Relaxed structures: P4/nmm CaHBr(001) on Cmc21 Sr2Nb2O7(010)

3 cells of CaHBr(001) on 2 of Sr2Nb2O7(010), with [100] along [100]; the film is strained by +3.1% and −0.8% in the plane and −1.9% along its normal. The learned potential PET-MAD placed the film on the substrate, for up to three pairs of terminations. DFT then relaxed up to 6 Å on each side of the interface, with the rest of the substrate held and the rest of the film rigid, and the same atoms of each slab alone.

The interface (18 Br, 18 Ca, 18 H, 16 Nb, 56 O and 16 Sr atoms), relaxed in r2SCAN+rVV10:
142
Lattice="3.9609 0 0 0 11.4264 0 0 0 61.44" pbc="T T F"
O 0.002 1.044 6.938
O 0.002 6.757 6.938
O 0.003 3.892 7.316
O 0.003 9.605 7.316
Sr 1.982 2.408 7.627
Sr 1.982 8.121 7.627
Nb 0.004 5.456 8.21
Nb 0.004 11.169 8.21
O 1.982 5.666 8.592
O 1.982 11.379 8.592
O 0.002 1.749 9.619
O 0.002 7.462 9.619
O 0.002 4.607 10.164
O 0.002 10.32 10.164
Nb 0.012 2.877 11.074
Nb 0.012 8.59 11.074
Sr 1.985 0.021 11.226
Sr 1.985 5.734 11.226
O 1.982 2.993 11.309
O 1.982 8.706 11.309
O 0 1.424 12.415
O 0 7.137 12.415
O 0 4.28 12.831
O 0 9.994 12.831
O 1.98 0.142 13.926
O 1.98 5.855 13.926
Sr 1.98 2.875 14.001
Sr 1.98 8.588 14.001
Nb 0 0.006 14.177
Nb 0 5.72 14.177
O 0 1.74 15.095
O 0 7.453 15.095
O 0 4.558 15.598
O 0 10.271 15.598
O 1.98 2.883 16.651
O 1.98 8.596 16.651
Nb 0 2.689 16.953
Nb 0 8.402 16.953
O 0 1.18 17.965
O 0 6.893 17.965
Sr 1.98 5.352 18.121
Sr 1.98 11.065 18.121
O 0 3.9 18.366
O 0 9.613 18.366
O 1.98 1.043 20.207
O 1.98 6.756 20.207
Sr 0 2.495 20.452
Sr 0 8.209 20.452
O 1.98 4.036 20.608
O 1.98 9.749 20.608
Nb 1.98 5.546 21.62
Nb 1.98 11.259 21.62
O 0 0.026 21.922
O 0 5.739 21.922
O 1.98 1.701 22.975
O 1.98 7.414 22.975
O 1.98 4.597 23.478
O 1.98 10.31 23.478
Nb 1.98 2.863 24.396
Nb 1.98 8.576 24.396
Sr 0 0.018 24.572
O 0 2.998 24.647
Sr 0 5.731 24.572
O 0 8.712 24.647
O 1.98 1.424 25.742
O 1.98 7.137 25.742
O 1.98 4.28 26.158
O 1.98 9.994 26.158
O 0 0.149 27.256
O 0 5.845 27.263
Sr 0 8.601 27.327
Sr 0 2.89 27.362
Nb 1.98 0.037 27.488
Nb 1.98 5.74 27.488
O 1.98 1.74 28.438
O 1.98 7.465 28.383
O 1.98 4.593 28.938
O 1.98 10.319 28.936
O 3.961 8.564 29.938
O 3.961 2.835 29.997
Nb 1.98 8.361 30.315
Nb 1.98 2.648 30.385
Sr 3.96 5.326 30.92
Sr 3.96 11.025 30.945
O 1.98 6.786 31.183
O 1.98 1.094 31.304
O 1.98 9.628 31.619
O 1.98 3.959 31.651
Br 3.959 6.521 33.938
Br 3.959 2.66 34.004
Br 3.959 10.385 34.077
Ca 1.978 4.58 35.209
Ca 1.978 8.435 35.239
Ca 1.978 0.834 35.335
H 3.959 4.619 36.512
H 1.978 6.514 36.498
H 3.959 8.415 36.512
H 3.959 0.817 36.59
H 1.978 2.736 36.564
H 1.978 10.316 36.559
Ca 3.958 2.728 37.823
Ca 3.958 6.513 37.789
Ca 3.958 10.324 37.825
Br 1.978 0.809 39.093
Br 1.978 4.618 39.093
Br 1.978 8.427 39.093
Br 3.958 2.713 41.701
Br 3.958 6.522 41.701
Br 3.958 10.331 41.701
Ca 1.978 0.809 42.982
Ca 1.978 4.618 42.982
Ca 1.978 8.427 42.982
H 3.958 0.809 44.26
H 1.978 2.714 44.263
H 3.958 4.618 44.26
H 1.978 6.523 44.263
H 3.958 8.427 44.26
H 1.978 10.332 44.263
Ca 3.959 2.714 45.541
Ca 3.959 6.522 45.541
Ca 3.959 10.331 45.541
Br 1.978 0.809 46.822
Br 1.978 4.618 46.822
Br 1.978 8.427 46.822
Br 3.958 2.713 49.43
Br 3.958 6.522 49.43
Br 3.958 10.331 49.43
Ca 1.971 0.812 50.701
Ca 1.971 4.621 50.701
Ca 1.971 8.429 50.701
H 3.959 0.813 51.981
H 1.972 2.716 51.984
H 3.959 4.621 51.981
H 1.972 6.524 51.984
H 3.959 8.43 51.981
H 1.972 10.333 51.984
Ca 3.959 2.717 53.255
Ca 3.959 6.526 53.255
Ca 3.959 10.334 53.255
Br 1.978 0.814 54.589
Br 1.978 4.623 54.589
Br 1.978 8.432 54.589

The strained slab of P4/nmm CaHBr(001) alone (18 Br, 18 Ca and 18 H atoms), relaxed in r2SCAN+rVV10:
54
Lattice="3.9609 0 0 0 11.4264 0 0 0 34.56" pbc="T T F"
Br 3.955 2.707 6.951
Br 3.955 6.516 6.951
Br 3.955 10.325 6.951
Ca 1.975 0.803 8.283
Ca 1.975 4.612 8.283
Ca 1.975 8.42 8.283
H 3.954 0.803 9.556
H 1.975 2.706 9.558
H 3.954 4.612 9.556
H 1.975 6.514 9.558
H 3.954 8.421 9.556
H 1.975 10.323 9.558
Ca 3.956 2.706 10.839
Ca 3.956 6.515 10.839
Ca 3.956 10.324 10.839
Br 1.976 0.799 12.113
Br 1.976 4.607 12.113
Br 1.976 8.416 12.113
Br 3.956 2.703 14.721
Br 3.956 6.512 14.721
Br 3.956 10.321 14.721
Ca 1.976 0.799 16.002
Ca 1.976 4.608 16.002
Ca 1.976 8.417 16.002
H 3.956 0.799 17.28
H 1.976 2.704 17.282
H 3.956 4.608 17.28
H 1.976 6.512 17.282
H 3.956 8.417 17.28
H 1.976 10.321 17.282
Ca 3.956 2.703 18.561
Ca 3.956 6.512 18.561
Ca 3.956 10.321 18.561
Br 1.976 0.799 19.841
Br 1.976 4.607 19.841
Br 1.976 8.416 19.841
Br 3.956 2.703 22.449
Br 3.956 6.512 22.449
Br 3.956 10.321 22.449
Ca 1.968 0.801 23.721
Ca 1.968 4.61 23.721
Ca 1.968 8.419 23.721
H 3.957 0.802 25.001
H 1.97 2.705 25.004
H 3.957 4.611 25.001
H 1.97 6.514 25.004
H 3.957 8.42 25.001
H 1.97 10.323 25.004
Ca 3.957 2.707 26.275
Ca 3.957 6.515 26.275
Ca 3.957 10.324 26.275
Br 1.976 0.804 27.609
Br 1.976 4.613 27.609
Br 1.976 8.421 27.609
